Relaxed structures from a DFT study of Al on Ga's site at the threading mixed (a+c) dislocation in GaN (P63mc)

They can include metastable forms and reference structures, such as a clean host or a free molecule. Learned potentials proposed many of the starting structures, and made any amorphous part.

Carriers that the clean core traps (336 Ga and 336 N atoms, charge -2), relaxed in r2SCAN:
672
Lattice="19.2073 -19.3712 2.4399 18.9034 19.3712 -3.2153 0 0 10.3674" pbc="T T T"
N 16.961 11.996 -1.866
N 21.715 9.215 -1.771
N 20.175 11.985 -1.755
N 23.341 11.995 -1.791
N 15.491 14.845 -1.806
N 18.736 14.77 -1.656
Ga 13.679 10.166 -1.56
N 21.926 14.762 -1.635
Ga 28.045 7.45 -1.502
Ga 26.453 10.164 -1.367
N 20.63 17.536 -1.431
N 17.456 17.574 -1.44
Ga 16.894 10.118 -1.276
Ga 15.341 12.949 -1.317
Ga 24.915 7.426 -1.196
Ga 23.301 10.159 -1.175
Ga 24.94 12.915 -1.183
Ga 26.624 4.718 -1.121
Ga 18.548 7.349 -1.134
Ga 21.759 7.388 -1.079
Ga 20.115 10.132 -1.145
Ga 18.574 12.899 -1.127
Ga 21.775 12.906 -1.087
Ga 17.156 15.697 -0.998
Ga 20.346 4.611 -0.901
Ga 23.517 4.647 -0.93
Ga 20.361 15.671 -0.937
Ga 28.592 2.089 -0.794
Ga 25.463 1.912 -0.69
Ga 19.081 18.45 -0.712
Ga 35.334 0.974 -0.627
Ga 32.2 1.266 -0.618
Ga 19.148 1.819 -0.606
Ga 22.308 1.864 -0.622
Ga 30.315 -0.515 -0.495
N 32.568 4.787 -0.369
Ga 21.062 -0.929 -0.286
Ga 24.223 -0.891 -0.32
Ga 27.361 -0.809 -0.342
N 7.061 4.642 -0.293
Ga 12.852 0.549 -0.13
Ga 34.167 3.785 -0.113
N 10.32 4.581 -0.139
N 8.849 7.4 -0.078
Ga 26.211 -3.633 0.014
Ga 9.878 0.842 0.017
Ga 3.564 0.917 0.047
Ga 6.728 0.911 0.03
N 31.309 -4.393 0.119
N 10.516 10.213 0.087
Ga 29.482 -3.554 0.217
N 12.106 7.336 0.2
Ga 16.793 -3.798 0.325
Ga 5.435 3.695 0.255
Ga 8.64 3.667 0.314
N 29.559 4.798 0.273
N 13.656 4.435 0.351
Ga 7.205 6.47 0.442
N 27.984 7.471 0.438
N 13.725 10.178 0.412
Ga 11.903 3.589 0.524
Ga 10.422 6.418 0.619
N 15.333 7.28 0.582
N 26.409 10.184 0.577
Ga 31.276 -6.288 0.721
N 12.208 -4.767 0.733
Ga 31.192 4.061 0.717
N 16.922 10.122 0.689
N 15.382 12.969 0.651
Ga 15.398 -6.583 0.842
N 26.599 4.693 0.82
N 18.571 7.329 0.829
N 24.896 7.42 0.75
N 20.12 10.135 0.812
N 23.282 10.168 0.775
N 18.579 12.917 0.833
N 24.897 12.945 0.766
N 10.646 -7.434 0.889
N 17.158 4.498 0.949
Ga 29.61 6.602 0.89
N 21.765 7.375 0.875
Ga 12.078 9.21 0.853
N 21.754 12.928 0.866
N 33.485 -1.65 1.004
N 23.532 4.624 1.021
Ga 13.662 6.29 0.992
N 17.145 15.729 0.964
N 20.331 15.704 1.02
Ga 13.845 -9.267 1.079
N 20.38 4.58 1.059
Ga 28.021 9.274 1.066
Ga 13.698 12.052 1.068
N 7.553 -7.386 1.239
Ga 13.849 -4.038 1.191
Ga 33.126 -3.537 1.249
N 28.645 2.011 1.156
Ga 15.277 9.169 1.183
N 19.045 18.494 1.242
Ga 12.28 -6.578 1.341
N 9.226 -4.666 1.268
N 35.355 1.033 1.332
N 32.231 1.35 1.321
N 22.34 1.831 1.335
N 25.497 1.877 1.268
Ga 26.505 6.534 1.319
Ga 24.88 9.25 1.346
N 30.295 -0.527 1.431
N 16.029 1.611 1.376
N 19.18 1.772 1.353
Ga 28.199 3.838 1.411
Ga 16.952 6.395 1.412
Ga 18.51 9.197 1.407
Ga 16.935 11.979 1.351
Ga 23.341 11.992 1.443
Ga 15.46 14.799 1.406
Ga 10.694 -9.237 1.505
N 6.16 -4.609 1.495
Ga 23.373 6.48 1.526
Ga 21.717 9.225 1.459
Ga 20.158 11.976 1.471
N 11.196 -1.986 1.561
N 24.244 -0.925 1.635
N 27.37 -0.847 1.607
Ga 15.658 3.486 1.635
Ga 20.192 6.449 1.557
Ga 18.707 14.744 1.566
Ga 21.905 14.746 1.594
N 8.052 -1.853 1.678
N 14.757 -1.381 1.709
N 17.909 -1.071 1.735
N 21.086 -0.97 1.671
Ga 35.14 -0.855 1.746
Ga 25.142 3.734 1.687
Ga 9.166 -6.503 1.783
N 4.892 -1.834 1.756
N 12.836 0.568 1.801
Ga 18.83 3.648 1.762
Ga 22.007 3.696 1.778
N 34.142 3.87 1.821
Ga 17.43 17.533 1.785
Ga 20.601 17.511 1.796
Ga 10.833 -3.823 1.851
N 23.029 -3.713 1.945
Ga 32.114 -0.582 1.883
N 19.874 -3.756 2.027
N 26.229 -3.672 1.975
N 3.588 0.941 2.002
N 6.749 0.936 1.985
N 9.888 0.876 1.969
Ga 27.154 1.035 1.986
Ga 30.35 1.457 2.021
N 23.06 -14.725 2.118
Ga 7.766 -3.71 2.132
Ga 17.683 0.816 2.125
Ga 20.814 0.907 2.09
Ga 23.974 0.949 2.05
Ga 33.845 2.015 2.13
N 19.896 -14.72 2.192
N 24.819 -11.967 2.245
N 21.621 -6.489 2.191
N 24.812 -6.459 2.167
N 29.481 -3.547 2.154
N 5.457 3.717 2.213
N 21.625 -11.98 2.269
N 23.265 -9.225 2.259
N 26.48 -9.195 2.312
N 28.053 -6.397 2.311
N 16.771 -3.888 2.263
Ga 4.63 -3.693 2.253
Ga 29.043 -1.666 2.342
Ga 14.658 0.573 2.261
N 8.665 3.696 2.276
N 16.782 -14.654 2.389
N 18.473 -11.967 2.436
N 20.091 -9.247 2.363
N 18.473 -6.54 2.379
Ga 19.56 -1.889 2.449
Ga 22.72 -1.841 2.387
Ga 25.883 -1.791 2.373
Ga 12.87 -1.387 2.403
Ga 9.7 -1.003 2.379
Ga 6.516 -0.932 2.445
N 7.224 6.488 2.402
Ga 19.604 -18.453 2.525
Ga 16.392 -2.039 2.542
Ga 3.344 -0.925 2.486
N 11.929 3.591 2.478
N 31.07 3.768 2.537
N 16.937 -9.257 2.626
N 10.455 6.434 2.586
Ga 21.471 -15.686 2.722
N 31.347 -6.297 2.698
Ga 21.492 -4.624 2.693
Ga 24.666 -4.583 2.662
Ga 11.557 1.704 2.697
Ga 2.04 1.845 2.731
Ga 5.207 1.849 2.704
Ga 8.38 1.818 2.711
Ga 18.334 -15.677 2.84
Ga 23.22 -12.908 2.849
N 15.335 -11.934 2.759
Ga 23.238 -7.371 2.842
N 15.341 -6.564 2.78
Ga 27.922 -4.492 2.778
N 29.547 6.543 2.828
N 12.114 9.205 2.825
Ga 20.061 -12.92 2.943
Ga 21.696 -10.153 2.938
Ga 24.873 -10.124 2.906
Ga 26.443 -7.324 2.892
Ga 18.389 -4.684 2.866
Ga 7.089 4.615 2.93
Ga 32.673 4.689 2.877
Ga 28.083 -10.109 3.024
N 13.787 -9.239 3.019
Ga 20.089 -7.41 2.955
N 13.729 -3.788 3.015
N 13.735 6.31 2.969
N 27.972 9.246 3.007
N 13.722 12.068 3.041
Ga 18.552 -10.163 3.123
Ga 29.679 -7.267 3.13
Ga 10.346 4.535 3.077
Ga 8.847 7.383 3.139
Ga 16.938 -12.885 3.183
N 12.204 -11.892 3.208
Ga 16.969 -7.44 3.243
N 33.135 -3.526 3.21
N 15.312 9.174 3.155
N 12.215 -6.528 3.281
Ga 15.319 -4.724 3.338
N 28.101 3.747 3.349
N 26.451 6.491 3.263
N 24.854 9.234 3.292
Ga 10.488 10.199 3.299
N 16.96 11.996 3.318
N 10.638 -9.205 3.446
Ga 31.386 -4.434 3.364
N 16.985 6.375 3.378
Ga 12.079 7.303 3.411
N 18.53 9.194 3.368
N 21.715 9.215 3.413
N 20.175 11.985 3.429
N 23.341 11.995 3.393
N 15.491 14.846 3.378
Ga 15.413 -10.143 3.455
Ga 29.704 4.746 3.518
N 20.186 6.425 3.514
N 23.342 6.449 3.476
N 18.736 14.77 3.528
N 21.926 14.762 3.549
Ga 13.83 -12.804 3.603
N 15.562 3.508 3.564
N 25.076 3.681 3.634
Ga 13.757 4.427 3.612
Ga 13.679 10.165 3.623
Ga 13.84 -7.444 3.678
N 9.106 -6.464 3.726
N 35.111 -0.811 3.698
N 18.785 3.615 3.719
N 21.958 3.653 3.732
Ga 28.045 7.45 3.682
N 17.456 17.574 3.744
N 10.737 -3.741 3.786
N 32.088 -0.564 3.819
Ga 15.296 7.289 3.794
Ga 26.453 10.164 3.817
N 20.63 17.536 3.753
Ga 12.266 -10.106 3.876
N 27.087 0.978 3.946
Ga 16.894 10.118 3.907
Ga 15.341 12.949 3.867
Ga 12.353 -4.726 3.979
N 20.761 0.856 4.043
N 23.911 0.895 4.006
N 30.289 1.356 3.96
Ga 18.548 7.349 4.049
Ga 24.915 7.426 3.988
Ga 20.115 10.132 4.038
Ga 23.301 10.159 4.008
Ga 24.94 12.915 4.001
Ga 10.71 -7.415 4.133
N 7.701 -3.662 4.078
N 17.63 0.78 4.073
N 33.841 2.096 4.078
Ga 26.624 4.718 4.062
Ga 21.759 7.388 4.105
Ga 18.574 12.898 4.057
Ga 21.775 12.906 4.096
N 4.582 -3.654 4.204
Ga 33.466 -1.732 4.223
N 14.624 0.547 4.194
Ga 17.099 4.551 4.164
Ga 17.157 15.698 4.186
Ga 20.361 15.671 4.247
N 22.668 -1.893 4.342
N 25.832 -1.847 4.328
N 28.971 -1.751 4.297
N 12.821 -1.322 4.339
N 9.64 -0.956 4.338
Ga 20.346 4.611 4.283
Ga 23.517 4.647 4.253
N 19.509 -1.944 4.403
N 3.296 -0.884 4.44
N 6.459 -0.887 4.401
Ga 28.591 2.089 4.39
N 19.628 -18.42 4.481
Ga 7.578 -7.386 4.479
Ga 9.256 -4.69 4.511
N 16.391 -2.116 4.493
Ga 25.463 1.912 4.493
Ga 19.082 18.45 4.472
N 21.441 -4.666 4.645
N 24.635 -4.619 4.622
Ga 35.334 0.973 4.556
Ga 32.2 1.266 4.566
Ga 15.993 1.718 4.596
Ga 19.148 1.819 4.577
Ga 22.308 1.864 4.561
N 21.487 -15.662 4.675
Ga 6.153 -4.624 4.731
N 27.906 -4.547 4.747
Ga 30.315 -0.515 4.689
N 11.492 1.778 4.655
N 1.993 1.887 4.685
N 5.161 1.889 4.659
N 8.336 1.863 4.668
N 18.34 -15.642 4.789
N 23.226 -12.892 4.803
N 23.215 -7.388 4.797
N 18.313 -4.742 4.81
Ga 11.148 -2.068 4.794
Ga 27.361 -0.809 4.842
N 32.568 4.787 4.815
N 20.053 -12.902 4.892
N 21.679 -10.151 4.889
N 24.875 -10.122 4.863
N 20.043 -7.43 4.902
N 26.441 -7.342 4.855
Ga 8.024 -1.884 4.905
Ga 14.733 -1.284 4.947
Ga 21.062 -0.929 4.898
Ga 24.223 -0.891 4.864
N 7.061 4.642 4.891
N 28.102 -10.111 4.99
Ga 4.865 -1.855 4.985
Ga 17.887 -0.998 4.957
N 10.32 4.581 5.045
N 16.91 -12.86 5.124
N 18.516 -10.162 5.068
N 29.711 -7.286 5.103
Ga 12.852 0.549 5.053
Ga 34.167 3.785 5.07
N 8.849 7.4 5.106
Ga 18.09 -17.507 5.244
N 16.9 -7.47 5.185
Ga 23.009 -3.678 5.173
Ga 26.21 -3.633 5.198
Ga 9.878 0.842 5.201
Ga 3.564 0.917 5.231
Ga 6.728 0.911 5.214
Ga 23.099 -14.752 5.348
N 15.202 -4.813 5.276
N 31.307 -4.394 5.301
Ga 19.862 -3.711 5.26
N 10.516 10.213 5.271
Ga 19.949 -14.757 5.426
N 15.359 -10.158 5.396
Ga 21.623 -6.461 5.423
Ga 24.8 -6.43 5.393
Ga 29.481 -3.555 5.402
Ga 5.435 3.695 5.439
N 12.106 7.336 5.383
N 13.765 -12.838 5.542
Ga 21.658 -11.991 5.502
Ga 24.835 -11.976 5.471
Ga 23.274 -9.214 5.488
Ga 26.473 -9.189 5.534
Ga 28.022 -6.375 5.53
Ga 16.793 -3.798 5.509
Ga 8.64 3.667 5.498
N 13.656 4.435 5.535
N 29.559 4.798 5.457
Ga 16.856 -14.708 5.629
Ga 20.119 -9.238 5.599
N 13.766 -7.478 5.618
Ga 18.495 -6.509 5.62
Ga 7.205 6.47 5.626
N 27.985 7.471 5.622
N 13.725 10.178 5.596
Ga 18.526 -11.987 5.675
Ga 11.903 3.589 5.708
N 12.205 -10.134 5.816
Ga 10.422 6.418 5.802
N 15.333 7.28 5.766
N 26.409 10.184 5.761
N 15.382 12.969 5.835
Ga 16.985 -9.265 5.867
Ga 31.276 -6.288 5.905
N 12.208 -4.767 5.917
Ga 31.192 4.06 5.9
N 24.896 7.42 5.934
N 16.922 10.122 5.873
N 24.897 12.945 5.949
Ga 15.402 -11.97 6.001
Ga 15.398 -6.583 6.025
N 26.599 4.693 6.004
N 18.571 7.329 6.013
Ga 12.078 9.21 6.036
N 20.12 10.135 5.996
N 23.282 10.168 5.958
N 18.579 12.917 6.017
N 10.646 -7.434 6.073
N 17.158 4.498 6.133
Ga 29.61 6.602 6.074
N 21.765 7.375 6.059
N 21.754 12.928 6.05
N 17.145 15.729 6.147
N 33.485 -1.65 6.188
N 20.38 4.58 6.243
N 23.532 4.624 6.204
Ga 13.662 6.29 6.176
Ga 28.021 9.274 6.249
N 20.331 15.704 6.203
Ga 13.845 -9.267 6.263
N 28.645 2.011 6.34
Ga 13.699 12.051 6.252
N 7.553 -7.386 6.422
Ga 13.849 -4.038 6.375
Ga 33.128 -3.537 6.435
Ga 15.277 9.169 6.366
N 19.045 18.494 6.426
Ga 12.274 -11.931 6.451
Ga 12.28 -6.578 6.525
N 9.226 -4.666 6.452
N 35.355 1.033 6.516
N 32.231 1.35 6.505
N 19.18 1.772 6.537
N 22.34 1.831 6.518
N 25.497 1.877 6.451
Ga 26.505 6.534 6.503
Ga 24.88 9.25 6.529
Ga 16.935 11.979 6.535
N 30.295 -0.527 6.615
N 16.029 1.611 6.56
Ga 28.199 3.838 6.594
Ga 16.952 6.395 6.595
Ga 18.51 9.197 6.59
Ga 21.717 9.225 6.643
Ga 23.341 11.992 6.627
Ga 15.461 14.798 6.591
Ga 10.694 -9.237 6.689
N 6.16 -4.609 6.679
N 11.196 -1.986 6.744
Ga 20.192 6.449 6.74
Ga 23.373 6.48 6.709
Ga 20.158 11.976 6.655
Ga 18.708 14.744 6.749
N 24.244 -0.925 6.818
N 27.37 -0.847 6.79
Ga 15.658 3.486 6.819
Ga 21.905 14.746 6.778
N 8.052 -1.853 6.862
N 4.893 -1.834 6.94
N 14.757 -1.381 6.892
N 17.909 -1.071 6.918
N 21.086 -0.97 6.855
Ga 35.141 -0.855 6.929
Ga 18.83 3.648 6.945
Ga 25.142 3.734 6.871
Ga 9.166 -6.503 6.966
Ga 10.833 -3.823 7.035
N 12.836 0.568 6.985
Ga 22.007 3.696 6.962
N 34.142 3.87 7.005
Ga 17.43 17.533 6.968
Ga 20.601 17.511 6.98
N 23.029 -3.713 7.129
Ga 32.114 -0.582 7.066
N 18.044 -17.455 7.198
N 19.874 -3.756 7.211
N 26.229 -3.672 7.158
N 3.588 0.941 7.186
N 6.749 0.936 7.169
N 9.888 0.876 7.152
Ga 23.974 0.949 7.234
Ga 27.154 1.035 7.17
Ga 30.349 1.457 7.205
N 23.06 -14.725 7.302
Ga 7.766 -3.71 7.316
N 29.481 -3.547 7.339
Ga 17.683 0.816 7.308
Ga 20.814 0.907 7.273
Ga 33.845 2.015 7.313
N 19.896 -14.72 7.376
N 24.819 -11.967 7.429
N 23.265 -9.225 7.442
N 21.621 -6.489 7.375
N 24.812 -6.459 7.35
N 16.771 -3.888 7.446
Ga 4.63 -3.693 7.436
Ga 14.658 0.573 7.445
N 5.457 3.717 7.396
N 21.625 -11.98 7.453
N 20.091 -9.247 7.546
N 26.48 -9.196 7.495
N 28.053 -6.397 7.495
Ga 29.043 -1.666 7.526
N 8.665 3.696 7.46
N 16.782 -14.654 7.572
N 18.473 -11.967 7.62
N 18.473 -6.54 7.563
Ga 19.56 -1.889 7.633
Ga 22.72 -1.841 7.571
Ga 25.883 -1.791 7.557
Ga 12.87 -1.387 7.587
Ga 9.7 -1.003 7.562
Ga 6.517 -0.932 7.629
N 7.224 6.488 7.586
Ga 19.604 -18.453 7.708
Ga 16.392 -2.039 7.726
Ga 3.344 -0.925 7.67
N 11.929 3.591 7.662
N 31.07 3.768 7.721
N 16.937 -9.257 7.809
Ga 24.666 -4.583 7.846
N 10.455 6.434 7.769
Ga 21.471 -15.686 7.906
N 15.335 -11.934 7.943
N 31.347 -6.297 7.882
Ga 21.492 -4.624 7.877
Ga 11.557 1.704 7.88
Ga 2.041 1.845 7.915
Ga 5.207 1.849 7.888
Ga 8.38 1.818 7.895
Ga 18.334 -15.677 8.023
Ga 23.22 -12.908 8.032
Ga 23.238 -7.371 8.026
N 15.341 -6.564 7.964
Ga 18.389 -4.684 8.049
Ga 27.921 -4.492 7.962
N 29.547 6.543 8.012
N 12.114 9.205 8.009
Ga 20.061 -12.92 8.127
Ga 21.696 -10.153 8.122
Ga 24.873 -10.124 8.089
Ga 20.089 -7.41 8.139
Ga 26.443 -7.324 8.075
Ga 7.089 4.615 8.113
Ga 32.673 4.689 8.061
Ga 28.083 -10.109 8.208
N 13.787 -9.239 8.203
N 13.729 -3.788 8.199
N 13.735 6.31 8.152
N 27.972 9.246 8.19
N 13.722 12.068 8.225
Ga 18.552 -10.163 8.307
Ga 29.679 -7.268 8.314
Ga 10.346 4.535 8.26
Ga 8.847 7.382 8.323
N 15.312 9.173 8.338
Ga 16.938 -12.885 8.367
N 12.204 -11.892 8.391
Ga 16.969 -7.44 8.426
N 33.136 -3.526 8.395
N 26.451 6.491 8.447
N 12.215 -6.528 8.464
Ga 15.319 -4.724 8.521
Ga 31.387 -4.435 8.549
N 28.101 3.747 8.532
N 24.854 9.234 8.476
Ga 10.488 10.2 8.483
Ga 15.413 -10.142 8.638
N 10.638 -9.205 8.63
N 16.985 6.375 8.562
Ga 12.079 7.303 8.595
N 18.53 9.194 8.552
N 15.562 3.508 8.747
Ga 29.704 4.746 8.702
N 20.186 6.425 8.698
N 23.342 6.449 8.66
Ga 13.83 -12.804 8.787
N 25.076 3.681 8.817
Ga 13.757 4.427 8.796
Ga 13.84 -7.444 8.862
N 9.106 -6.464 8.91
N 35.112 -0.811 8.882
N 18.785 3.615 8.902
N 21.958 3.653 8.915
N 10.737 -3.741 8.97
N 32.088 -0.564 9.002
Ga 15.296 7.289 8.977
Ga 12.266 -10.106 9.06
N 27.087 0.978 9.129
N 30.289 1.356 9.144
Ga 12.353 -4.726 9.163
N 20.761 0.856 9.227
N 23.911 0.895 9.189
Ga 10.71 -7.415 9.317
N 7.701 -3.662 9.262
N 17.63 0.78 9.257
N 33.842 2.096 9.262
Ga 17.099 4.551 9.347
N 4.582 -3.654 9.388
Ga 33.467 -1.731 9.407
N 14.624 0.547 9.378
N 22.668 -1.893 9.525
N 25.832 -1.847 9.512
N 28.972 -1.751 9.481
N 12.821 -1.322 9.523
N 9.64 -0.956 9.521
N 19.509 -1.944 9.587
N 3.296 -0.884 9.624
N 6.459 -0.887 9.585
N 19.628 -18.42 9.664
Ga 7.578 -7.386 9.663
Ga 9.256 -4.69 9.695
N 16.391 -2.116 9.676
N 21.441 -4.666 9.828
N 24.635 -4.619 9.805
Ga 15.993 1.718 9.779
N 11.492 1.778 9.839
N 5.161 1.889 9.843
N 21.487 -15.662 9.859
Ga 6.153 -4.624 9.914
N 27.907 -4.547 9.93
N 1.994 1.888 9.868
N 8.336 1.863 9.852
N 18.341 -15.641 9.973
N 23.226 -12.892 9.987
N 24.875 -10.122 10.047
N 23.215 -7.388 9.981
N 26.441 -7.342 10.039
N 18.313 -4.742 9.994
Ga 11.148 -2.068 9.977
N 20.053 -12.902 10.076
N 21.679 -10.151 10.073
N 20.043 -7.43 10.086
Ga 8.024 -1.884 10.089
Ga 14.733 -1.284 10.13
Ga 17.887 -0.998 10.14
N 28.102 -10.111 10.174
Ga 4.865 -1.855 10.168
N 16.91 -12.86 10.308
N 18.516 -10.162 10.251
N 29.711 -7.286 10.287
Ga 18.09 -17.507 10.428
N 16.9 -7.47 10.369
Ga 19.862 -3.711 10.444
Ga 23.009 -3.678 10.357
Ga 23.099 -14.752 10.532
N 15.202 -4.813 10.459
Ga 19.949 -14.757 10.61
N 15.359 -10.158 10.579
Ga 21.623 -6.461 10.607
Ga 24.8 -6.43 10.576
N 13.765 -12.838 10.726
Ga 21.658 -11.991 10.686
Ga 24.835 -11.976 10.655
Ga 23.274 -9.214 10.672
Ga 26.473 -9.189 10.717
Ga 28.021 -6.375 10.714
Ga 16.856 -14.707 10.813
Ga 20.119 -9.238 10.783
N 13.766 -7.478 10.802
Ga 18.495 -6.509 10.803
Ga 18.526 -11.986 10.859
N 12.205 -10.134 11
Ga 16.985 -9.265 11.051
Ga 15.402 -11.97 11.185
Ga 12.274 -11.931 11.634
N 18.045 -17.455 12.382
